Relaxed point defects in Cu2MoS4 (I-42m)

Each is one defect in a periodic cell, named by the atoms that it adds and removes. Nearby atoms may have rearranged, and its site needn't be the most stable one. Unless it was free, the lattice is the bulk crystal's, which may come from another functional.

One interstitial Ag atom (AgCu16Mo8S32, charge +1), relaxed in r2SCAN+rVV10:
57
Lattice="-10.7349 0 0 0 -10.7349 0 -5.3674 -5.3674 10.0857" pbc="T T T"
S -9.421 -9.363 1.185
S -6.735 -6.682 1.185
S -1.302 -6.656 1.225
S -9.436 -4.07 1.223
S -6.69 -1.269 1.247
S -4.101 -9.419 1.25
S -4.255 -4.104 1.314
S -1.252 -1.119 1.323
Ag -1.849 -3.522 1.717
S -3.882 -12.223 3.705
S -12.122 -9.345 3.744
S -6.81 -9.291 3.682
S -6.762 -3.987 3.749
S -9.348 -12.139 3.766
S -3.97 -6.758 3.757
S -9.391 -6.725 3.781
S -11.971 -4.145 4.015
Mo -8.009 -13.401 5.038
Cu -2.668 -10.781 4.996
Cu -8.037 -10.715 4.992
Cu -5.393 -8.058 4.993
Mo -2.709 -8.098 5.031
Mo -8.074 -8.035 5.021
Cu -5.328 -2.699 4.996
Cu -10.756 -8.061 5.069
Cu -8.057 -5.355 5.064
Mo -13.376 -2.732 5.093
Cu -10.679 -13.382 5.17
Cu -13.475 -5.431 5.172
S -6.694 -12.082 6.262
S -9.329 -9.351 6.314
S -4.027 -9.413 6.254
S -6.764 -6.774 6.315
S -12.146 -12.121 6.367
S -12.186 -6.862 6.402
S -3.99 -3.956 6.37
S -9.245 -3.925 6.406
S -11.996 -14.839 8.709
S -6.671 -14.783 8.723
S -14.871 -11.971 8.689
S -12.054 -9.44 8.711
S -6.692 -9.41 8.737
S -14.828 -6.628 8.75
S -9.472 -12.014 8.751
S -9.427 -6.673 8.808
Mo -5.348 -16.031 10.012
Cu -10.764 -13.426 10.02
Cu -5.38 -13.372 9.982
Mo -10.806 -10.755 10.007
Cu -13.462 -10.73 9.972
Cu -8.095 -10.744 10.033
Mo -5.394 -10.706 10.022
Cu -10.803 -8.052 10.039
Cu -5.348 -8.009 10.037
Cu -13.412 -5.336 10.017
Cu -8.049 -16.044 10.053
Mo -10.736 -5.369 10.053

One interstitial Ag atom (AgCu16Mo8S32, charge -1), relaxed in r2SCAN+rVV10:
57
Lattice="-10.7349 0 0 0 -10.7349 0 -5.3674 -5.3674 10.0857" pbc="T T T"
Cu -2.647 -10.678 0.033
Cu -5.415 -2.717 0.037
S -9.37 -9.352 1.145
S -6.744 -6.736 1.145
S -1.29 -6.7 1.244
S -9.399 -4.075 1.242
S -4.085 -9.419 1.274
S -6.681 -1.28 1.274
S -4.264 -4.178 1.371
S -1.186 -1.099 1.368
Ag -1.888 -3.476 1.685
S -3.89 -12.21 3.735
S -6.782 -9.314 3.708
S -9.351 -12.129 3.778
S -12.119 -9.357 3.755
S -3.976 -6.759 3.771
S -9.382 -6.727 3.774
S -6.751 -3.981 3.756
S -11.992 -4.121 3.996
Mo -8.015 -13.404 5.043
Cu -2.671 -10.77 5.02
Cu -8.036 -10.72 5.013
Cu -5.381 -8.063 5.02
Mo -2.699 -8.091 5.04
Mo -8.063 -8.039 5.018
Cu -5.337 -2.692 5.016
Mo -13.381 -13.46 5.133
Cu -10.746 -8.057 5.057
Cu -8.054 -5.359 5.052
Cu -10.685 -13.369 5.163
Cu -2.75 -5.424 5.164
S -6.704 -12.087 6.283
S -4.013 -9.4 6.284
S -9.328 -9.344 6.317
S -6.762 -6.768 6.316
S -12.121 -12.099 6.384
S -12.163 -6.842 6.386
S -4.012 -3.98 6.383
S -9.261 -3.943 6.389
S -11.948 -14.889 8.699
S -6.684 -14.788 8.744
S -14.871 -11.965 8.705
S -9.426 -12.047 8.759
S -12.047 -9.415 8.752
S -6.71 -9.389 8.817
S -14.786 -6.672 8.759
S -9.36 -6.736 8.897
Mo -16.051 -16.036 9.997
Cu -10.737 -13.46 9.997
Cu -5.381 -13.374 9.975
Mo -10.798 -10.784 10
Cu -13.46 -10.726 9.977
Cu -13.377 -5.36 10.002
Cu -8.082 -10.796 10.078
Mo -5.393 -10.707 10.061
Cu -16.036 -8.019 10.078
Mo -10.701 -5.4 10.079

One interstitial Ag atom (AgCu16Mo8S32, atomic moments summing to 0.8 μB), relaxed in r2SCAN+rVV10:
57
Lattice="-10.7349 0 0 0 -10.7349 0 -5.3674 -5.3674 10.0857" pbc="T T T"
S -9.412 -9.355 1.167
S -6.742 -6.693 1.17
S -1.306 -6.667 1.226
S -9.429 -4.065 1.224
S -6.693 -1.267 1.248
S -4.102 -9.415 1.251
S -4.257 -4.115 1.319
S -1.243 -1.115 1.324
Ag -1.857 -3.513 1.728
S -3.889 -12.216 3.708
S -12.122 -9.347 3.741
S -6.804 -9.296 3.684
S -6.76 -3.985 3.746
S -9.347 -12.135 3.765
S -3.975 -6.76 3.756
S -9.39 -6.725 3.778
S -11.966 -4.153 4.02
Mo -8.01 -13.4 5.034
Cu -2.669 -10.776 4.997
Cu -8.037 -10.715 4.994
Cu -5.392 -8.06 4.997
Mo -2.708 -8.097 5.028
Mo -8.073 -8.036 5.016
Cu -5.333 -2.697 4.996
Cu -10.755 -8.06 5.065
Cu -8.057 -5.355 5.06
Mo -13.378 -2.731 5.106
Cu -10.677 -13.374 5.167
Cu -13.485 -5.434 5.171
S -6.697 -12.083 6.263
S -4.024 -9.41 6.257
S -9.328 -9.348 6.313
S -6.767 -6.774 6.313
S -12.132 -12.105 6.37
S -12.185 -6.86 6.395
S -4.008 -3.969 6.373
S -9.247 -3.926 6.398
S -11.987 -14.848 8.698
S -6.682 -14.777 8.723
S -14.874 -11.965 8.695
S -9.456 -12.022 8.749
S -12.061 -9.429 8.717
S -14.816 -6.642 8.747
S -6.699 -9.402 8.755
S -9.417 -6.684 8.823
Mo -5.344 -16.029 9.999
Cu -10.762 -13.431 10.007
Cu -5.388 -13.367 9.976
Mo -10.807 -10.759 9.998
Cu -8.093 -10.751 10.043
Cu -13.467 -10.722 9.975
Mo -5.4 -10.701 10.034
Cu -16.079 -8.011 10.044
Cu -13.407 -5.337 10.006
Cu -8.046 -16.04 10.063
Cu -10.805 -8.055 10.052
Mo -10.732 -5.372 10.054

One interstitial Ag atom (AgCu16Mo8S32, charge +1), loosely relaxed in HSE06:
57
Lattice="-10.7349 0 0 0 -10.7349 0 -5.3674 -5.3674 10.0857" pbc="T T T"
S -9.44 -9.39 1.174
S -6.712 -6.663 1.172
S -1.276 -6.624 1.229
S -9.474 -4.092 1.226
S -4.122 -9.452 1.262
S -4.272 -4.136 1.325
S -6.655 -1.248 1.254
S -1.228 -1.099 1.332
Ag -1.86 -3.51 1.721
S -3.854 -12.255 3.703
S -12.15 -9.32 3.74
S -6.839 -9.271 3.683
S -6.788 -3.957 3.74
S -9.327 -12.171 3.754
S -3.939 -6.779 3.755
S -9.364 -6.745 3.779
S -11.98 -4.127 4.025
Mo -8.011 -13.401 5.033
Cu -2.669 -10.781 4.993
Cu -8.048 -10.72 4.988
Cu -5.39 -8.058 4.987
Mo -2.708 -8.097 5.032
Mo -8.074 -8.035 5.02
Cu -5.327 -2.702 4.995
Cu -10.757 -8.057 5.067
Cu -8.054 -5.351 5.066
Mo -13.374 -2.734 5.091
Cu -10.679 -13.37 5.18
Cu -13.474 -5.428 5.18
S -6.72 -12.106 6.259
S -4.003 -9.388 6.257
S -9.306 -9.323 6.315
S -6.786 -6.802 6.315
S -12.184 -12.147 6.381
S -12.214 -6.891 6.409
S -9.218 -3.895 6.409
S -3.961 -3.922 6.382
S -11.96 -14.875 8.711
S -6.642 -14.808 8.714
S -9.502 -11.986 8.739
S -14.908 -11.934 8.686
S -12.031 -9.469 8.706
S -6.677 -9.421 8.742
S -14.854 -6.596 8.738
S -9.445 -6.659 8.809
Mo -5.35 -16.033 10.01
Cu -10.751 -13.433 10.019
Cu -5.384 -13.369 9.98
Mo -10.803 -10.755 10.006
Cu -13.469 -10.724 9.974
Cu -8.1 -10.747 10.03
Mo -5.404 -10.698 10.021
Cu -10.8 -8.062 10.044
Cu -5.349 -7.999 10.034
Cu -13.405 -5.346 10.015
Cu -8.043 -16.044 10.053
Mo -10.725 -5.378 10.056

One interstitial Ag atom (AgCu16Mo8S32, atomic moments summing to 0.9 μB), relaxed in HSE06:
57
Lattice="-10.7349 0 0 0 -10.7349 0 -5.3674 -5.3674 10.0857" pbc="T T T"
S -9.404 -9.368 1.138
S -6.738 -6.7 1.137
S -1.28 -6.639 1.246
S -9.467 -4.089 1.245
S -4.119 -9.447 1.254
S -4.289 -4.176 1.345
S -6.657 -1.251 1.254
S -1.196 -1.082 1.343
Ag -1.922 -3.451 1.899
S -6.853 -9.253 3.646
S -3.77 -12.337 3.662
S -9.327 -12.159 3.736
S -12.142 -9.315 3.709
S -3.947 -6.783 3.734
S -6.792 -3.963 3.708
S -9.378 -6.727 3.778
S -11.958 -4.149 4.126
Cu -2.667 -10.782 4.927
Cu -5.325 -2.705 4.929
Mo -7.995 -13.387 5.009
Cu -8.049 -10.705 4.959
Cu -5.401 -8.062 4.959
Mo -2.718 -8.112 5.01
Mo -8.081 -8.024 5.007
Cu -10.765 -8.05 5.061
Cu -8.053 -5.34 5.061
Mo -13.361 -13.481 5.249
Cu -10.645 -13.312 5.196
Cu -2.796 -5.462 5.193
S -6.685 -12.082 6.203
S -4.023 -9.423 6.204
S -9.311 -9.321 6.301
S -6.783 -6.796 6.301
S -12.109 -12.04 6.394
S -12.24 -6.914 6.408
S -4.066 -3.999 6.395
S -9.19 -3.868 6.409
S -11.931 -14.909 8.676
S -6.647 -14.806 8.716
S -9.476 -11.984 8.741
S -14.945 -11.894 8.668
S -12.031 -9.456 8.715
S -14.857 -6.628 8.741
S -6.715 -9.391 8.796
S -9.413 -6.691 8.835
Mo -5.333 -16.025 10
Cu -10.74 -13.449 9.98
Cu -5.385 -13.355 9.965
Mo -10.814 -10.772 9.999
Cu -13.485 -10.717 9.962
Mo -5.425 -10.68 10.048
Cu -13.391 -5.365 9.978
Cu -8.026 -16.047 10.073
Cu -8.118 -10.734 10.084
Cu -10.791 -8.079 10.074
Cu -5.371 -7.987 10.084
Mo -10.71 -5.394 10.053

One interstitial Ag atom (AgCu16Mo8S32, charge -1), loosely relaxed in HSE06:
57
Lattice="-10.7349 0 0 0 -10.7349 0 -5.3674 -5.3674 10.0857" pbc="T T T"
Cu -2.64 -10.681 0.035
Cu -5.417 -2.727 0.037
S -9.387 -9.377 1.144
S -6.724 -6.714 1.144
S -1.268 -6.669 1.245
S -9.43 -4.097 1.246
S -4.111 -9.452 1.277
S -6.646 -1.254 1.278
S -4.289 -4.21 1.382
S -1.157 -1.077 1.381
Ag -1.906 -3.459 1.685
S -3.851 -12.251 3.729
S -12.149 -9.324 3.747
S -6.818 -9.287 3.705
S -6.783 -3.952 3.743
S -9.322 -12.16 3.767
S -9.35 -6.753 3.771
S -3.944 -6.785 3.767
S -12.011 -4.093 4
Mo -8.017 -13.406 5.041
Cu -13.4 -10.773 5.013
Cu -8.04 -10.723 5.011
Cu -5.381 -8.064 5.012
Mo -2.697 -8.088 5.042
Mo -8.064 -8.039 5.019
Cu -5.333 -2.701 5.01
Cu -10.746 -8.053 5.057
Cu -8.052 -5.356 5.055
Mo -13.378 -13.463 5.155
Cu -10.682 -13.357 5.173
Cu -2.751 -5.423 5.171
S -6.726 -12.117 6.278
S -3.986 -9.379 6.279
S -9.303 -9.316 6.318
S -6.787 -6.798 6.317
S -12.146 -12.116 6.405
S -12.191 -6.87 6.393
S -3.992 -3.958 6.402
S -9.233 -3.914 6.394
S -11.913 -14.922 8.698
S -6.658 -14.806 8.738
S -9.451 -12.027 8.746
S -14.906 -11.929 8.704
S -12.03 -9.442 8.739
S -14.805 -6.649 8.748
S -6.697 -9.402 8.822
S -9.378 -6.723 8.899
Mo -16.051 -16.035 9.994
Cu -10.734 -13.462 9.996
Cu -5.382 -13.369 9.978
Mo -10.801 -10.784 9.994
Cu -13.466 -10.72 9.979
Cu -13.372 -5.366 9.999
Cu -8.092 -10.796 10.077
Mo -5.403 -10.696 10.062
Cu -16.037 -8.009 10.077
Mo -10.693 -5.407 10.075
